Relaxed surfaces of RbCu3Te2 (C2/m)

Miller indices refer to the conventional cell with roughly a = 16.4 Å, b = 4.2 Å, c = 8.8 Å, beta = 112.0°. A slab's termination, or an adsorbate's site, needn't be the most stable one. Unless it was free, the lattice is the bulk crystal's, which may come from another functional.

A (001) slab (12 Cu, 4 Rb and 8 Te atoms), relaxed in r2SCAN+rVV10:
24
Lattice="4.241 0 0 -2.1205 8.1169 0 0 0 31.6741" pbc="T T F"
Rb 0 5.309 8.293
Te 2.121 2.729 9.541
Te 2.121 7.173 10.31
Cu 2.121 0.58 11.007
Cu 0 3.082 10.97
Cu 2.121 4.821 11.361
Cu 0 6.359 11.903
Cu 0 0.924 12.405
Cu 2.121 2.621 12.501
Te 0 4.191 13.257
Te 2.121 0.348 13.785
Rb 2.121 6.091 15.443
Rb 0 2.026 16.231
Te 0 7.769 17.889
Te 2.121 3.926 18.417
Cu 0 5.496 19.173
Cu 2.121 7.193 19.269
Cu 2.121 1.758 19.772
Cu 0 3.295 20.313
Cu 2.121 5.034 20.704
Cu 0 7.537 20.667
Te 0 0.944 21.364
Te 0 5.388 22.133
Rb 2.121 2.808 23.381

A (001) slab (18 Cu, 6 Rb and 12 Te atoms), relaxed in r2SCAN+rVV10:
36
Lattice="4.241 0 0 -2.1205 8.1169 0 0 0 39.9457" pbc="T T F"
Rb 0 5.309 8.293
Te 2.121 2.729 9.541
Te 2.121 7.173 10.31
Cu 2.121 0.58 11.007
Cu 0 3.082 10.97
Cu 2.121 4.821 11.361
Cu 0 6.359 11.903
Cu 0 0.924 12.405
Cu 2.121 2.621 12.501
Te 0 4.191 13.257
Te 2.121 0.348 13.785
Rb 2.121 6.091 15.443
Rb 0 2.067 16.222
Te 0 7.748 17.866
Te 2.121 3.922 18.468
Cu 0 5.548 19.19
Cu 2.121 7.745 19.328
Cu 2.121 1.701 19.744
Cu 0 3.298 20.201
Cu 2.121 5.372 20.617
Cu 0 7.569 20.756
Te 0 1.078 21.477
Te 0 5.369 22.08
Rb 2.121 2.932 23.724
Rb 2.121 7.025 24.502
Te 0 4.652 26.161
Te 2.121 0.809 26.688
Cu 0 2.379 27.445
Cu 2.121 4.076 27.54
Cu 0 6.757 28.043
Cu 0 0.178 28.584
Cu 0 4.42 28.939
Cu 2.121 1.917 28.976
Te 2.121 5.944 29.635
Te 0 2.271 30.405
Rb 0 7.808 31.653

A (111) slab (18 Cu, 6 Rb and 12 Te atoms), relaxed in r2SCAN+rVV10 with the first 14 atoms held:
36
Lattice="8.3893 0 0 -1.944 9.6096 0 0 0 26.6356" pbc="T T F"
Cu 0.712 5.142 11.482
Cu 6.805 6.556 11.622
Te 0.179 2.838 12.504
Cu 6.44 4.261 12.699
Cu 4.263 5.421 12.725
Rb 4.445 9.545 12.672
Te 2.115 6.805 12.891
Te 4.331 2.805 13.745
Cu 2.182 4.189 13.911
Cu 0.006 5.349 13.936
Rb 2 0.065 13.963
Te 6.266 6.772 14.132
Cu -0.36 3.053 15.014
Cu 5.733 4.468 15.154
Cu 1.998 6.981 8.47
Te 1.183 4.742 8.805
Rb 7.359 2.026 8.865
Te 3.198 8.924 9.26
Cu -0.625 6.37 9.448
Cu 5.166 7.405 9.826
Te 5.399 4.856 10.183
Te -1.067 8.808 10.285
Rb 3.068 2.124 10.372
Cu 3.075 5.946 10.495
Cu 1.19 7.676 10.67
Cu 5.255 1.934 15.965
Cu 3.37 3.664 16.141
Rb 3.377 7.485 16.263
Te 7.512 0.802 16.35
Te 1.046 4.754 16.453
Cu 1.279 2.205 16.81
Cu 7.07 3.24 17.188
Te 3.248 0.686 17.375
Te 5.263 4.867 17.831
Rb -0.914 7.584 17.771
Cu 4.448 2.629 18.166

A (310) slab (24 Cu, 8 Rb and 16 Te atoms), relaxed in r2SCAN+rVV10 with the first 20 atoms held:
48
Lattice="8.8396 0 0 2.8624 9.9076 0 0 0 28.3425" pbc="T T F"
Cu 4.044 2.298 11.761
Te 3.942 5.021 12.247
Rb 2.493 8.32 12.249
Te 6.811 1.645 12.308
Te 2.028 1.078 12.783
Rb 9.209 4.31 12.842
Te 7.76 7.61 12.845
Cu 4.796 0.425 13.33
Cu 5.441 3.4 13.604
Cu 5.783 6.362 13.89
Cu 5.919 8.992 14.453
Cu 3.398 2.046 14.738
Cu 4.044 5.021 15.012
Rb 8.47 1.136 15.501
Te 3.942 7.744 15.498
Te 6.811 4.368 15.559
Te 2.028 3.801 16.034
Te 4.898 0.425 16.096
Rb 9.209 7.033 16.093
Cu 4.796 3.148 16.581
Rb 2.373 5.756 8.364
Cu 5.846 3.419 8.783
Te 3.681 2.302 8.925
Te 9.385 8.879 8.865
Cu 6.903 9.6 8.977
Cu 6.022 5.978 9.113
Rb 9.186 1.272 9.321
Te 4.869 8.131 9.342
Te 7.973 4.582 9.389
Cu 5.646 1.09 10.155
Cu 7.745 7.518 10.211
Cu 6.034 3.942 11.134
Cu 5.744 6.64 11.433
Cu 6.212 9.225 11.439
Cu 5.49 6.129 16.903
Cu 5.958 8.713 16.91
Cu 2.805 1.505 17.209
Cu 3.957 7.836 18.131
Cu 3.193 4.356 18.187
Te 0.867 0.864 18.954
Rb 8.493 4.175 19.021
Te 6.833 7.223 19.001
Cu 5.68 9.375 19.229
Te 5.159 3.144 19.417
Cu 4.798 5.754 19.366
Te 2.317 6.474 19.477
Cu 2.994 2.027 19.56
Rb 9.329 9.598 19.979

A (40-1) slab (18 Cu, 6 Rb and 12 Te atoms), relaxed in r2SCAN+rVV10 with the first 12 atoms held:
36
Lattice="4.241 0 0 2.1205 16.6501 0 0 0 27.131" pbc="T T F"
Te 4.241 11.842 11.982
Te 4.241 2.892 12.145
Cu 2.121 4.345 12.314
Cu 4.241 5.743 12.65
Cu 2.121 13.493 12.798
Rb 2.121 0.302 13.56
Rb 2.121 9.4 13.571
Cu 4.241 12.859 14.333
Cu 4.241 3.959 14.481
Cu 2.121 5.357 14.817
Te 4.241 6.81 14.986
Te 2.121 14.51 15.149
Te 4.241 4.685 7.832
Te 2.121 11.657 7.923
Rb 4.241 8.429 8.719
Cu 2.121 5.363 9.08
Cu 4.241 12.397 9.112
Cu 2.121 13.904 9.088
Rb 2.121 1.903 9.207
Cu 4.241 4.86 10.383
Cu 2.121 12.028 10.562
Cu 4.241 14.203 10.842
Te 2.121 15.675 10.808
Te 2.121 6.745 11.233
Te 2.121 2.957 15.898
Te 4.241 10.677 16.323
Cu 2.121 12.148 16.289
Cu 4.241 14.324 16.569
Cu 4.241 4.842 16.748
Rb 2.121 7.799 17.924
Cu 4.241 12.448 18.043
Cu 2.121 13.955 18.019
Cu 2.121 4.339 18.051
Rb 4.241 1.272 18.412
Te 4.241 14.694 19.208
Te 4.241 5.016 19.299

A (51-2) slab (30 Cu, 10 Rb and 20 Te atoms), relaxed in r2SCAN+rVV10 with the first 24 atoms held:
60
Lattice="9.8951 0 0 3.5219 11.7337 0 0 0 28.0012" pbc="T T F"
Te 10.041 6.083 11.87
Cu 9.128 10.941 12.252
Te 3.727 1.227 12.473
Rb 6.711 7.365 12.558
Cu 10.808 8.418 12.643
Cu 4.406 3.944 12.694
Cu 6.256 1.598 12.906
Cu 2.763 6.072 12.855
Rb 10.352 2.65 12.991
Te 3.442 8.788 13.076
Cu 11.458 10.808 13.296
Te 7.023 3.933 13.679
Te 9.132 9.421 14.323
Cu 4.697 2.546 14.705
Te 2.818 4.566 14.925
Rb 5.802 10.704 15.01
Cu 6.377 0.022 15.096
Cu 3.497 7.282 15.146
Cu 11.749 9.41 15.307
Cu 5.347 4.937 15.358
Rb 9.444 5.989 15.444
Te 8.906 0.393 15.528
Cu 7.027 2.413 15.749
Te 6.114 7.271 16.131
Rb 4.027 5.975 7.123
Te 10.521 4.31 7.829
Te 4.879 2.073 8.156
Cu 11.01 6.665 8.445
Cu 2.672 3.184 8.496
Te 11.996 8.923 8.66
Cu 8.258 11.414 8.653
Rb 7.608 4.018 9.925
Rb 4.775 11.131 9.915
Te 7.9 9.416 9.98
Cu 10.313 10.463 10.018
Cu 1.824 4.998 10.12
Cu 9.994 8.027 10.242
Cu 5.577 0.992 10.512
Cu 3.989 2.911 10.512
Te 4.301 5.494 10.656
Cu 2.477 7.499 10.82
Te 8.033 0.592 11.206
Te 4.6 1.028 16.795
Cu 3.782 5.855 17.181
Te 11.854 7.86 17.345
Cu 7.056 0.629 17.489
Cu 12.166 10.444 17.489
Cu 6.161 5.327 17.76
Cu 4.436 8.356 17.881
Cu 5.842 2.892 17.983
Te 8.255 3.938 18.021
Rb 1.484 2.223 18.087
Rb 8.546 9.336 18.076
Cu 7.897 1.94 19.348
Te 4.159 4.431 19.341
Cu 3.588 10.17 19.506
Cu 5.145 6.69 19.557
Te 11.276 11.281 19.845
Te 5.634 9.044 20.172
Rb 2.233 7.379 20.878

A (51-1) slab (24 Cu, 8 Rb and 16 Te atoms), relaxed in r2SCAN+rVV10 with the first 20 atoms held:
48
Lattice="9.8043 0 0 -2.6372 11.2664 0 0 0 26.1845" pbc="T T F"
Te 1.779 7.681 11.3
Cu 2.604 10.323 11.307
Te 2.746 0.515 11.485
Rb 2.167 4.102 11.456
Te 8.893 2.31 12.122
Rb 6.834 9.989 12.151
Cu 6.397 3.768 12.3
Te 7.223 6.41 12.307
Cu 4.898 1.143 12.754
Cu -0.004 7.215 13.079
Cu 1.036 9.7 13.106
Cu 8.575 4.505 13.431
Cu 7.076 1.88 13.885
Te 3.613 10.505 13.878
Rb 4.002 6.926 14.033
Te 4.581 3.339 14.063
Rb 1.502 1.546 14.729
Te 0.923 5.134 14.699
Cu 8.232 6.592 14.878
Te -0.747 9.234 14.885
Te -0.185 9.814 7.622
Rb 0.47 1.416 8.593
Te -0.239 5.079 8.591
Cu -0.015 7.582 8.57
Cu 2.049 10.413 8.594
Cu 7.308 4.107 8.66
Rb 6.13 7.387 8.747
Te 4.334 10.924 9.423
Te 5.099 3.673 9.568
Cu 4.783 1.186 10.11
Cu 0.373 9.515 10.174
Cu 7.023 2.136 10.418
Cu -0.529 6.68 10.744
Cu 8.289 4.435 10.836
Cu 5.185 1.213 15.348
Cu 1.561 10.235 15.44
Cu 6.451 3.512 15.766
Cu 0.659 7.4 16.011
Cu 8.691 4.463 16.074
Te 8.374 1.975 16.617
Te 6.502 5.99 16.761
Rb 4.706 9.527 17.437
Cu 6.166 1.541 17.525
Te 3.909 0.569 17.593
Rb 3.199 4.232 17.591
Cu -1.017 6.502 17.59
Cu 1.047 9.332 17.615
Te 1.217 7.1 18.563

A (201) slab (18 Cu, 6 Rb and 12 Te atoms), relaxed in r2SCAN+rVV10:
36
Lattice="4.241 0 0 -2.1205 13.9508 0 0 0 29.9685" pbc="T T F"
Te 0 2.469 8.412
Rb 0 13.453 8.705
Cu 2.121 3.74 8.834
Cu 0 4.799 9.471
Te 0 9.828 9.615
Cu 0 7.308 10.088
Te 2.121 5.824 10.561
Cu 2.121 8.439 10.815
Cu 2.121 10.792 11.313
Te 2.121 13.329 11.618
Rb 2.121 2.226 11.809
Cu 0 9.422 12.127
Cu 0 12.054 12.465
Rb 0 5.93 13.536
Te 2.121 8.938 13.536
Cu 2.121 11.503 13.772
Cu 2.121 13.909 14.384
Te 0 2.494 14.733
Te 0 12.335 15.235
Cu 2.121 0.92 15.584
Cu 2.121 3.326 16.196
Te 2.121 5.891 16.433
Rb 0 8.899 16.433
Cu 0 2.775 17.504
Cu 0 5.408 17.841
Rb 2.121 12.603 18.16
Te 2.121 1.5 18.35
Cu 2.121 4.037 18.656
Cu 2.121 6.39 19.153
Te 2.121 9.005 19.408
Cu 0 7.522 19.88
Te 0 5.001 20.354
Cu 0 10.03 20.497
Cu 2.121 11.089 21.134
Rb 0 1.376 21.263
Te 0 12.361 21.556

A (201) slab (30 Cu, 10 Rb and 20 Te atoms), relaxed in r2SCAN+rVV10:
60
Lattice="4.241 0 0 -2.1205 13.9508 0 0 0 39.5938" pbc="T T F"
Te 0 2.485 8.373
Rb 0 13.435 8.694
Cu 2.121 3.759 8.801
Cu 0 4.801 9.473
Te 0 9.814 9.673
Cu 0 7.298 10.136
Te 2.121 5.806 10.585
Cu 2.121 8.407 10.917
Cu 2.121 10.779 11.318
Te 2.121 13.318 11.609
Rb 2.121 2.207 11.717
Cu 0 9.424 12.192
Cu 0 12.058 12.469
Rb 0 5.964 13.571
Te 2.121 8.958 13.612
Cu 2.121 11.524 13.772
Cu 2.121 13.911 14.422
Te 0 2.506 14.591
Te 0 12.355 15.252
Cu 2.121 0.946 15.656
Cu 2.121 3.35 16.233
Te 2.121 5.918 16.474
Rb 0 8.843 16.577
Cu 0 2.113 17.099
Cu 0 4.744 17.419
Rb 2.121 12.477 18.21
Te 2.121 1.487 18.4
Cu 2.121 4.061 18.677
Cu 2.121 6.493 19.171
Te 2.121 9.032 19.476
Te 0 4.919 20.118
Cu 0 7.458 20.423
Cu 0 9.89 20.916
Te 0 12.463 21.194
Rb 0 1.474 21.384
Cu 2.121 9.206 22.175
Cu 2.121 11.838 22.494
Rb 2.121 5.108 23.017
Te 0 8.033 23.12
Cu 0 10.601 23.361
Cu 0 13.005 23.937
Te 2.121 1.595 24.342
Te 2.121 11.444 25.003
Cu 0 0.04 25.172
Cu 0 2.427 25.822
Te 0 4.993 25.982
Rb 2.121 7.987 26.023
Cu 2.121 1.893 27.125
Cu 2.121 4.527 27.402
Rb 0 11.744 27.877
Te 0 0.633 27.985
Cu 0 3.172 28.276
Cu 0 5.544 28.677
Te 0 8.145 29.009
Cu 2.121 6.652 29.458
Te 2.121 4.136 29.921
Cu 2.121 9.15 30.121
Cu 0 10.192 30.793
Rb 2.121 0.516 30.9
Te 2.121 11.465 31.22

A (20-1) slab (12 Cu, 4 Rb and 8 Te atoms), relaxed in r2SCAN+rVV10 with the first 10 atoms held:
24
Lattice="4.241 0 0 2.1205 9.6653 0 0 0 28.8735" pbc="T T F"
Te 2.121 1.545 12.329
Rb 2.121 8.267 12.534
Te 4.241 5.384 12.959
Cu 4.241 2.796 13.088
Cu 2.121 3.926 13.977
Cu 2.121 1.541 14.897
Cu 4.241 2.671 15.786
Te 4.241 0.082 15.915
Rb 4.241 6.865 16.34
Te 2.121 3.921 16.545
Cu 4.241 5.406 8.307
Te 2.121 4.047 8.757
Te 4.241 8.021 9.138
Cu 2.121 6.559 9.241
Rb 4.241 1.272 9.325
Cu 4.241 5.908 10.598
Cu 2.121 4.48 11.353
Cu 2.121 0.986 17.52
Cu 2.121 9.224 18.275
Rb 4.241 4.194 19.549
Cu 4.241 8.573 19.633
Te 2.121 7.111 19.735
Te 2.121 1.42 20.116
Cu 4.241 0.06 20.567

A (31-3) slab (30 Cu, 10 Rb and 20 Te atoms), relaxed in r2SCAN+rVV10 with the first 22 atoms held:
60
Lattice="10.3128 0 0 0.0109 11.5709 0 0 0 27.6274" pbc="T T F"
Cu 5.112 9.362 11.832
Rb 3.453 3.501 11.978
Te 3.482 7.126 12.232
Cu 2.172 9.338 12.401
Cu 0.725 11.449 12.519
Cu 9.447 9.458 12.722
Cu 8 11.57 12.84
Te 6.679 2.21 13.009
Rb 6.708 5.835 13.263
Cu 5.06 11.545 13.409
Te 6.859 9.408 13.703
Te 0.686 2.262 13.924
Cu 2.485 0.126 14.218
Rb 0.837 5.836 14.364
Te 0.866 9.46 14.619
Cu 9.857 0.101 14.788
Cu 8.411 2.212 14.905
Cu 6.82 0.221 15.109
Cu 5.373 2.333 15.226
Te 4.063 4.544 15.395
Rb 4.092 8.169 15.65
Cu 2.433 2.308 15.796
Te 1.399 8.83 8.214
Rb 1.658 0.753 8.324
Te 1.638 4.426 8.565
Cu 4.056 4.815 8.908
Cu 2.705 6.791 8.877
Cu 0.195 6.561 9.108
Te 5.907 9.151 9.113
Te 6.418 4.862 9.497
Rb 6.116 1.124 9.565
Cu 7.494 7.249 9.841
Cu 9.78 8.95 9.952
Cu 3.369 8.986 10.023
Cu 4.953 6.948 10.137
Te 9.333 11.398 10.583
Cu 1.45 7.648 10.836
Rb 9.388 3.396 10.892
Cu 7.533 9.494 11.085
Te 9.399 6.918 11.497
Te 3.307 11.472 11.511
Te 4.238 0.199 16.116
Te 8.459 4.753 16.131
Cu 0.012 2.177 16.542
Rb 8.47 8.274 16.736
Cu 6.095 4.023 16.792
Te 8.525 0.272 17.044
Cu 2.592 4.723 17.49
Cu 4.176 2.685 17.605
Cu 8.077 2.721 17.675
Cu 0.051 4.422 17.787
Te 1.127 6.809 18.13
Rb 1.429 10.546 18.062
Te 1.638 2.519 18.514
Cu 7.35 5.109 18.519
Cu 3.489 6.855 18.719
Cu 4.84 4.879 18.751
Te 5.907 7.244 19.063
Rb 5.887 10.918 19.303
Te 6.146 2.841 19.414

A (401) slab (24 Cu, 8 Rb and 16 Te atoms), relaxed in r2SCAN+rVV10 with the first 22 atoms held:
48
Lattice="4.241 0 0 -2.1205 21.9007 0 0 0 27.6496" pbc="T T F"
Cu 0 1.135 11.539
Cu 0 11.172 11.818
Te 2.121 14.808 11.81
Rb 0 7.227 12.011
Te 0 21.319 12.204
Te 0 3.554 12.38
Rb 0 17.646 12.573
Te 2.121 10.065 12.774
Cu 0 13.701 12.766
Cu 2.121 1.837 13.045
Cu 2.121 12.507 13.568
Cu 2.121 4.075 14.081
Cu 2.121 14.745 14.605
Cu 0 2.881 14.883
Te 2.121 6.517 14.875
Rb 2.121 20.837 15.077
Te 0 13.028 15.269
Te 2.121 17.164 15.446
Rb 0 9.355 15.639
Te 2.121 1.774 15.84
Cu 0 5.41 15.832
Cu 0 15.446 16.11
Cu 2.121 20.765 8.55
Te 0 1.319 8.689
Te 2.121 7.727 8.99
Rb 0 15.27 8.956
Cu 0 9.147 9.1
Te 0 11.738 9.282
Te 2.121 18.358 9.35
Rb 2.121 4.139 9.39
Cu 0 19.762 9.55
Cu 2.121 0.318 9.734
Cu 2.121 10.088 10.05
Cu 2.121 20.564 10.932
Cu 2.121 12.358 10.971
Cu 2.121 4.224 16.678
Cu 0 17.919 16.718
Cu 2.121 6.494 17.599
Cu 2.121 16.264 17.915
Cu 2.121 18.721 18.1
Rb 2.121 12.443 18.26
Te 0 20.124 18.3
Te 0 4.844 18.367
Cu 0 7.435 18.55
Rb 0 1.312 18.694
Te 2.121 8.855 18.66
Te 0 15.263 18.961
Cu 0 17.717 19.099

A (100) slab (24 Cu, 8 Rb and 16 Te atoms), relaxed in r2SCAN+rVV10 with the first 22 atoms held:
48
Lattice="8.4821 0 0 0 8.8396 0 0 0 31.0909" pbc="T T F"
Te 0 3.942 13.018
Te 4.241 3.942 13.018
Cu 2.121 5.783 12.99
Cu 6.362 5.783 12.99
Cu 0 5.919 14.646
Cu 4.241 5.919 14.646
Te 2.121 7.76 14.618
Te 6.362 7.76 14.618
Rb 2.121 2.493 15.545
Rb 6.362 2.493 15.545
Cu 0 7.658 16.394
Cu 4.241 7.658 16.394
Cu 2.121 6.261 16.732
Cu 6.362 6.261 16.732
Te 0 4.891 17.246
Te 4.241 4.891 17.246
Te 0 0.834 17.986
Te 4.241 0.834 17.986
Cu 2.121 8.304 18.499
Cu 6.362 8.304 18.499
Cu 0 6.906 18.837
Cu 4.241 6.906 18.837
Rb 0 8.403 7.903
Te 2.146 2.173 9.291
Te 6.336 2.173 9.291
Cu 2.096 4.687 9.387
Cu 6.386 4.687 9.387
Cu 0 3.369 9.925
Cu 4.241 3.43 9.954
Te 2.136 6.94 10.357
Te 6.346 6.94 10.357
Cu 0 5.604 10.957
Cu 4.241 5.618 11.01
Cu 2.111 3.67 11.551
Cu 6.371 3.67 11.551
Rb 4.241 0.42 11.995
Rb 0 0.407 12.085
Rb 2.135 3.217 19.959
Rb 6.347 3.217 19.959
Cu 0 8.697 20.486
Cu 4.241 8.657 20.523
Te 2.13 6.789 20.603
Te 6.352 6.789 20.603
Cu 2.128 0.262 21.765
Cu 6.354 0.262 21.765
Te 0 1.479 22.499
Te 4.241 1.493 22.472
Rb 0 6.846 23.564

A (11-2) slab (24 Cu, 8 Rb and 16 Te atoms), relaxed in r2SCAN+rVV10 with the first 22 atoms held:
48
Lattice="8.3893 0 0 3.2293 11.1112 0 0 0 27.4536" pbc="T T F"
Cu 7.356 10.045 11.438
Cu 7.677 0.203 11.546
Te 2.987 1.489 11.691
Te 7.138 2.662 12.096
Rb 4.245 4.844 12.067
Rb 8.246 6.115 12.332
Te 5.352 8.297 12.303
Te 9.504 9.47 12.708
Cu 4.814 10.756 12.853
Cu 5.135 0.914 12.961
Cu 0.878 2.047 13.394
Cu 7.312 0.54 14.059
Cu 3.054 1.674 14.493
Cu 6.605 2.943 14.601
Te 1.915 4.228 14.746
Rb 3.173 7.584 15.122
Te 6.066 5.401 15.151
Rb 7.174 8.854 15.386
Te 4.28 11.037 15.358
Te 5.203 1.099 15.763
Cu 8.901 2.384 15.908
Cu 4.063 3.653 16.015
Te 7.254 9.905 8.654
Te 6.694 5.551 8.844
Cu 4.422 6.357 8.77
Te 8.22 0 8.918
Rb 5.343 2.074 8.944
Cu 8.288 7.589 8.919
Cu 3.692 8.715 8.939
Rb 1.027 3.308 9.209
Te 2.174 6.764 9.6
Cu 6.004 7.986 9.85
Cu 9.479 9.68 9.956
Cu 5.091 10.351 10.368
Cu 3.103 8.836 11.273
Cu 8.316 4.863 16.181
Cu 6.327 3.348 17.086
Cu 1.939 4.019 17.497
Cu 5.415 5.713 17.604
Te 9.245 6.935 17.853
Rb 10.391 10.39 18.244
Rb 2.847 0.513 18.51
Te 8.359 2.588 18.535
Cu 7.727 4.984 18.515
Cu 3.131 6.11 18.534
Te 4.725 8.148 18.61
Cu 6.996 7.341 18.683
Te 4.164 3.794 18.8
